Relaxed structures: Pm-3n Nb3Te(100) on C2221 Y3TaO7(010)

2 cells of Nb3Te(100) on 1 of Y3TaO7(010), with [01-1] along [001]; the film is strained by +0.3% and −0.1% in the plane and +0.1% along its normal. The learned potential PET-MAD placed the film on the substrate, for up to three pairs of terminations. DFT then relaxed up to 6 Å on each side of the interface, with the rest of the substrate held and the rest of the film rigid, and the same atoms of each slab alone.

The interface (30 Nb, 56 O, 8 Ta, 10 Te and 24 Y atoms), relaxed in r2SCAN+rVV10:
128
Lattice="7.4245 0 0 0 7.4513 0 0 0 48" pbc="T T F"
O 1.857 7.445 6.577
Y 1.898 1.614 7.856
Y 1.816 5.825 7.859
O 1.857 3.72 8.604
O 3.884 1.573 8.904
O 7.311 1.581 8.864
O 3.827 5.861 8.869
O 7.254 5.867 8.912
O 1.857 7.448 9.48
Ta 3.769 0.025 10.043
Ta 7.372 7.423 10.043
Y 0.109 3.518 10.126
Y 3.6 3.925 10.131
O 5.569 7.449 10.812
O 5.569 3.727 11.221
O 0.178 1.525 11.417
O 3.531 5.932 11.422
O 3.42 1.295 11.504
O 1.853 3.727 11.484
O 0.297 6.171 11.514
Y 5.521 1.727 12.519
Y 5.618 5.725 12.518
Y 1.804 1.944 12.885
Y 1.91 5.505 12.889
O 5.568 0 13.886
O 1.856 0 13.987
O 7.117 2.353 14.004
O 4.02 5.098 14.004
O 3.9 2.202 14.051
O 7.236 5.249 14.051
O 1.856 3.726 14.634
Y 3.712 0.195 15.339
Ta 0 3.718 15.339
Ta 3.712 3.733 15.339
Y 0 7.256 15.339
O 5.568 3.726 16.043
O 3.524 2.202 16.627
O 0.188 5.249 16.627
O 5.568 0 16.69
O 0.308 2.353 16.674
O 3.405 5.098 16.674
O 1.856 0 16.791
Y 5.622 1.991 17.771
Y 5.515 5.46 17.771
Y 1.91 1.735 18.139
Y 1.802 5.716 18.139
O 5.568 3.726 19.119
O 4.02 1.372 19.237
O 1.856 3.726 19.221
O 7.117 6.079 19.237
O 7.236 1.524 19.284
O 3.9 5.928 19.284
O 1.856 0 19.867
Ta 3.712 0.008 20.572
Y 0 3.531 20.572
Y 3.712 3.921 20.572
Ta 0 7.444 20.572
O 5.568 0 21.276
O 3.405 1.372 21.907
O 0.188 1.524 21.86
O 5.568 3.726 21.923
O 3.524 5.928 21.86
O 0.308 6.079 21.907
O 1.856 3.726 22.024
Y 5.494 1.776 23.008
Y 5.633 5.679 22.988
Y 1.775 2.006 23.394
Y 1.936 5.445 23.387
O 4.075 4.845 24.315
O 7.071 2.549 24.357
O 5.541 7.441 24.354
O 3.857 2.146 24.547
O 7.265 5.294 24.522
O 1.846 7.448 24.609
O 1.855 3.739 25.105
Y 7.316 7.2 25.732
Y 3.772 0.247 25.795
Ta 3.686 3.712 25.836
Ta 0.032 3.753 25.851
O 5.569 3.716 26.49
O 3.445 5.359 26.807
O 0.31 2.153 26.859
O 5.562 0 27.07
O 3.594 2.141 27.198
O 0.064 5.323 27.184
Y 5.909 1.935 28.035
Y 5.248 5.468 28.06
O 4.861 3.58 29.247
Nb 3.221 2.005 29.525
Nb 0.393 6.2 29.487
Te 5.312 0.173 30.613
Te 1.473 3.919 30.691
Nb 0.629 1.185 30.881
Nb 2.567 6.833 30.871
Nb 6.106 3.016 30.975
Nb 4.24 4.801 30.978
Nb 7.163 5.822 32.045
Nb 3.425 2.097 32.121
Te 1.566 0.228 33.443
Nb 6.211 1.151 33.386
Nb 0.656 3.043 33.435
Nb 2.479 4.898 33.403
Nb 4.374 6.773 33.406
Te 5.29 3.973 33.495
Nb 3.417 2.087 34.739
Nb 7.152 5.844 34.721
Te 5.282 0.239 36.046
Nb 0.642 1.171 36.046
Nb 6.208 3.032 36.048
Te 1.569 3.964 36.046
Nb 4.354 4.897 36.046
Nb 2.496 6.758 36.048
Nb 3.426 2.102 37.392
Nb 7.138 5.827 37.392
Te 1.568 0.24 38.574
Te 5.28 3.965 38.574
Nb 6.205 1.169 38.703
Nb 0.644 3.037 38.704
Nb 2.493 4.894 38.703
Nb 4.357 6.762 38.704
Nb 3.423 2.104 40.088
Nb 7.136 5.829 40.088
Nb 0.688 1.127 41.082
Nb 6.166 3.073 41.081
Nb 4.4 4.852 41.082
Nb 2.453 6.798 41.081
Te 5.276 0.242 41.46
Te 1.564 3.968 41.46

The strained slab of Pm-3n Nb3Te(100) alone (30 Nb and 10 Te atoms), relaxed in r2SCAN+rVV10:
40
Lattice="7.4245 0 0 0 7.4513 0 0 0 25.6" pbc="T T F"
Nb 3.117 1.815 6.916
Nb 7.325 6.033 6.918
Te 5.224 0.202 7.872
Te 1.513 3.927 7.872
Nb 6.121 3.02 8.131
Nb 4.329 4.835 8.132
Nb 0.605 1.117 8.182
Nb 2.418 6.735 8.182
Nb 3.367 2.063 9.354
Nb 7.08 5.789 9.355
Te 1.512 0.2 10.724
Nb 6.147 1.127 10.653
Nb 0.592 2.997 10.654
Te 5.224 3.926 10.703
Nb 2.431 4.855 10.654
Nb 4.301 6.726 10.654
Nb 3.363 2.058 11.983
Nb 7.085 5.794 11.983
Te 5.224 0.2 13.29
Nb 0.584 1.133 13.29
Nb 6.151 2.994 13.292
Te 1.512 3.926 13.29
Nb 4.297 4.858 13.29
Nb 2.438 6.719 13.292
Nb 3.368 2.063 14.635
Nb 7.08 5.789 14.635
Te 1.51 0.201 15.818
Te 5.222 3.927 15.818
Nb 6.148 1.13 15.946
Nb 0.587 2.998 15.947
Nb 2.435 4.856 15.946
Nb 4.299 6.724 15.947
Nb 3.365 2.065 17.332
Nb 7.078 5.791 17.332
Nb 0.63 1.088 18.326
Nb 6.108 3.034 18.324
Nb 4.342 4.814 18.326
Nb 2.396 6.76 18.324
Te 5.218 0.204 18.703
Te 1.506 3.929 18.703

The interface (30 Nb, 56 O, 8 Ta, 10 Te and 24 Y atoms), relaxed in r2SCAN+rVV10:
128
Lattice="7.4245 0 0 0 7.4513 0 0 0 50.4" pbc="T T F"
O 1.857 7.445 7.279
Y 1.898 1.614 8.558
Y 1.816 5.825 8.56
O 1.857 3.72 9.306
O 3.884 1.573 9.606
O 7.311 1.581 9.566
O 3.827 5.861 9.571
O 7.254 5.867 9.614
O 1.857 7.448 10.182
Ta 3.769 0.025 10.745
Ta 7.372 7.423 10.745
Y 0.109 3.518 10.828
Y 3.6 3.925 10.833
O 5.569 7.449 11.514
O 5.569 3.727 11.923
O 0.178 1.525 12.118
O 3.531 5.932 12.123
O 3.42 1.295 12.206
O 1.853 3.727 12.186
O 0.297 6.171 12.215
Y 5.521 1.727 13.221
Y 5.618 5.725 13.22
Y 1.804 1.944 13.587
Y 1.91 5.505 13.591
O 5.568 0 14.588
O 1.856 0 14.689
O 7.117 2.353 14.705
O 4.02 5.098 14.705
O 3.9 2.202 14.752
O 7.236 5.249 14.752
O 1.856 3.726 15.336
Y 3.712 0.195 16.04
Ta 0 3.718 16.04
Ta 3.712 3.733 16.04
Y 0 7.256 16.04
O 5.568 3.726 16.745
O 3.524 2.202 17.328
O 0.188 5.249 17.328
O 5.568 0 17.391
O 0.308 2.353 17.375
O 3.405 5.098 17.375
O 1.856 0 17.493
Y 5.622 1.991 18.473
Y 5.515 5.46 18.473
Y 1.91 1.735 18.841
Y 1.802 5.716 18.841
O 5.568 3.726 19.821
O 4.02 1.372 19.938
O 1.856 3.726 19.922
O 7.117 6.079 19.938
O 7.236 1.524 19.985
O 3.9 5.928 19.985
O 1.856 0 20.569
Ta 3.712 0.008 21.273
Y 0 3.531 21.273
Y 3.712 3.921 21.273
Ta 0 7.444 21.273
O 5.568 0 21.978
O 3.405 1.372 22.608
O 0.188 1.524 22.561
O 5.568 3.726 22.625
O 3.524 5.928 22.561
O 0.308 6.079 22.608
O 1.856 3.726 22.726
Y 5.505 1.784 23.722
Y 5.612 5.674 23.673
Y 1.8 2.009 24.098
Y 1.914 5.442 24.091
O 4.03 4.88 25.004
O 5.494 7.425 25.049
O 3.871 2.207 25.191
O 7.122 2.316 25.244
O 7.226 5.237 25.161
O 1.849 0.004 25.326
O 1.833 3.74 25.849
Y 7.278 7.251 26.337
Y 3.787 0.288 26.469
Ta 0.03 3.733 26.623
Ta 3.672 3.775 26.552
O 5.548 3.751 27.202
O 3.548 5.444 27.546
O 3.609 2.169 27.745
O 0.054 5.402 27.706
O 5.594 0.13 27.844
O 0.198 2.39 27.943
Y 5.48 5.557 28.674
Y 5.615 2.081 28.86
O 4.8 3.846 29.993
Te 4.521 0.159 31.439
Te 0.923 3.838 31.366
Nb 3.71 3.01 31.616
Nb 1.751 1.062 31.732
Nb 5.622 4.83 31.745
Nb 7.392 6.659 31.69
Nb 6.464 1.969 32.698
Nb 2.707 5.736 32.696
Nb 3.678 1.076 34.112
Nb 1.792 2.943 34.101
Nb 7.386 4.782 34.126
Nb 5.508 6.68 34.132
Te 0.877 0.137 34.19
Te 4.573 3.862 34.151
Nb 6.436 2.018 35.379
Nb 2.742 5.725 35.378
Te 4.594 0.141 36.732
Nb 1.809 1.073 36.731
Nb 3.666 2.934 36.732
Te 0.881 3.866 36.732
Nb 5.521 4.798 36.731
Nb 7.379 6.66 36.732
Nb 6.45 2.002 38.047
Nb 2.737 5.728 38.047
Te 0.88 0.138 39.309
Te 4.593 3.864 39.309
Nb 3.672 1.064 39.397
Nb 1.801 2.938 39.397
Nb 7.384 4.79 39.397
Nb 5.513 6.663 39.397
Nb 6.451 2.001 40.684
Nb 2.739 5.726 40.684
Nb 1.777 1.038 41.89
Nb 3.699 2.959 41.892
Nb 5.489 4.764 41.89
Nb 7.411 6.685 41.892
Te 4.593 0.137 42.166
Te 0.881 3.863 42.166
Nb 6.444 2.003 43.134
Nb 2.732 5.729 43.134

The strained slab of Pm-3n Nb3Te(100) alone (30 Nb and 10 Te atoms), relaxed in r2SCAN+rVV10:
40
Lattice="7.4245 0 0 0 7.4513 0 0 0 25.6" pbc="T T F"
Te 4.517 0.153 6.921
Te 0.804 3.879 6.921
Nb 1.661 1.119 7.303
Nb 3.662 2.913 7.302
Nb 5.373 4.845 7.303
Nb 7.374 6.639 7.302
Nb 6.373 2.016 8.252
Nb 2.66 5.742 8.252
Nb 3.6 1.077 9.688
Nb 1.721 2.954 9.688
Nb 7.312 4.803 9.688
Nb 5.433 6.68 9.688
Te 0.804 0.153 9.756
Te 4.517 3.878 9.756
Nb 6.373 2.016 10.944
Nb 2.66 5.741 10.944
Te 4.517 0.153 12.304
Nb 1.732 1.085 12.303
Nb 3.589 2.946 12.304
Te 0.804 3.879 12.304
Nb 5.444 4.811 12.303
Nb 7.302 6.672 12.304
Nb 6.373 2.015 13.619
Nb 2.66 5.74 13.619
Te 0.803 0.15 14.882
Te 4.516 3.876 14.882
Nb 3.595 1.077 14.97
Nb 1.724 2.95 14.969
Nb 7.307 4.803 14.97
Nb 5.436 6.676 14.969
Nb 6.374 2.013 16.257
Nb 2.662 5.739 16.257
Nb 1.7 1.051 17.463
Nb 3.622 2.972 17.464
Nb 5.412 4.776 17.463
Nb 7.334 6.697 17.464
Te 4.516 0.15 17.738
Te 0.804 3.875 17.738
Nb 6.367 2.016 18.707
Nb 2.655 5.741 18.707
